Relaxed surfaces of ScTe (P4/nmm)

Miller indices refer to the conventional cell with roughly a = 4.0 Å, c = 6.2 Å. A slab's termination, or an adsorbate's site, needn't be the most stable one. Unless it was free, the lattice is the bulk crystal's, which may come from another functional.

A (110) slab (12 Sc and 12 Te atoms), relaxed in r2SCAN+rVV10:
24
Lattice="5.6838 0 0 0 6.2088 0 0 0 29.1095" pbc="T T F"
Te 2.842 1.704 7.095
Te 0 4.505 7.095
Sc 0 1.163 7.682
Sc 2.842 5.046 7.682
Sc 2.842 1.139 10.032
Sc 0 5.07 10.032
Te 0 1.784 10.4
Te 2.842 4.425 10.4
Te 2.842 1.766 13.026
Te 0 4.443 13.026
Sc 0 1.136 13.257
Sc 2.842 5.073 13.257
Sc 2.842 1.136 15.853
Sc 0 5.073 15.853
Te 0 1.766 16.083
Te 2.842 4.443 16.083
Te 2.842 1.784 18.71
Te 0 4.425 18.71
Sc 0 1.139 19.077
Sc 2.842 5.07 19.077
Sc 2.842 1.163 21.428
Sc 0 5.046 21.428
Te 0 1.704 22.015
Te 2.842 4.505 22.015

A (113) slab (14 Sc and 14 Te atoms), relaxed in r2SCAN+rVV10:
28
Lattice="5.6838 0 0 2.8419 10.5469 0 0 0 27.8298" pbc="T T F"
Te 5.684 1.716 7.467
Sc 2.842 1.639 8.3
Te 5.684 9.536 9.132
Sc 2.842 10.246 9.679
Sc 5.684 2.97 10.059
Te 2.842 3.71 10.188
Te 2.842 7.498 10.771
Sc 2.842 0.944 11.415
Sc 5.684 7.866 11.461
Te 5.684 1.143 12.144
Te 5.684 5.148 12.339
Sc 2.842 5.567 12.999
Sc 2.842 9.022 13.262
Te 5.684 9.537 13.764
Te 2.842 2.786 14.066
Sc 5.684 3.3 14.568
Sc 5.684 6.756 14.831
Te 2.842 7.175 15.49
Te 5.684 0.633 15.686
Sc 2.842 0.832 16.415
Sc 2.842 4.457 16.369
Te 5.684 4.825 17.059
Te 5.684 8.613 17.641
Sc 2.842 9.353 17.771
Sc 5.684 2.076 18.151
Te 2.842 2.787 18.698
Sc 2.842 0.137 19.53
Te 5.684 0.06 20.363

A (111) slab (12 Sc and 12 Te atoms), relaxed in r2SCAN+rVV10:
24
Lattice="5.6838 0 0 2.8419 6.8283 0 0 0 29.3093" pbc="T T F"
Te 5.684 3.921 7.203
Sc 2.842 4.223 8.018
Te 5.684 0.1 8.705
Sc 5.684 6.155 9.02
Sc 5.684 3.014 10.026
Te 2.842 2.271 10.053
Sc 2.842 5.043 11.072
Te 5.684 5.432 11.713
Te 5.684 1.157 12.471
Sc 2.842 1.608 12.943
Sc 5.684 3.642 14
Te 2.842 4.315 14.015
Sc 5.684 0.553 15.309
Te 5.684 6.708 15.294
Sc 2.842 2.586 16.366
Te 5.684 3.037 16.838
Te 2.842 5.59 17.596
Sc 5.684 5.98 18.237
Sc 5.684 1.18 19.283
Te 2.842 1.923 19.256
Sc 2.842 4.867 20.289
Te 5.684 4.095 20.604
Sc 5.684 6.8 21.292
Te 5.684 0.274 22.106

A (112) slab (14 Sc and 14 Te atoms), relaxed in r2SCAN+rVV10:
28
Lattice="5.6838 0 0 0 8.4175 0 0 0 29.8928" pbc="T T F"
Te 0 2.702 7.405
Sc 2.842 2.771 8.222
Te 2.842 0.349 9.526
Te 2.842 5.085 9.75
Sc 0 4.359 9.772
Sc 0 1.107 9.945
Sc 2.842 2.596 11.448
Te 0 6.926 11.475
Sc 2.842 7.329 12.038
Te 0 2.96 12.171
Sc 0 0.484 13.602
Te 2.842 4.975 13.723
Te 2.842 1.041 14
Sc 0 5.481 14.132
Sc 2.842 7.081 15.761
Te 0 3.103 15.893
Te 0 7.587 16.169
Sc 2.842 3.66 16.291
Te 2.842 1.184 17.722
Sc 0 5.232 17.855
Sc 0 1.548 18.445
Te 2.842 5.636 18.417
Sc 2.842 3.037 19.948
Te 0 7.477 20.143
Sc 2.842 8.203 20.12
Te 0 3.795 20.366
Sc 0 1.373 21.67
Te 2.842 1.442 22.488
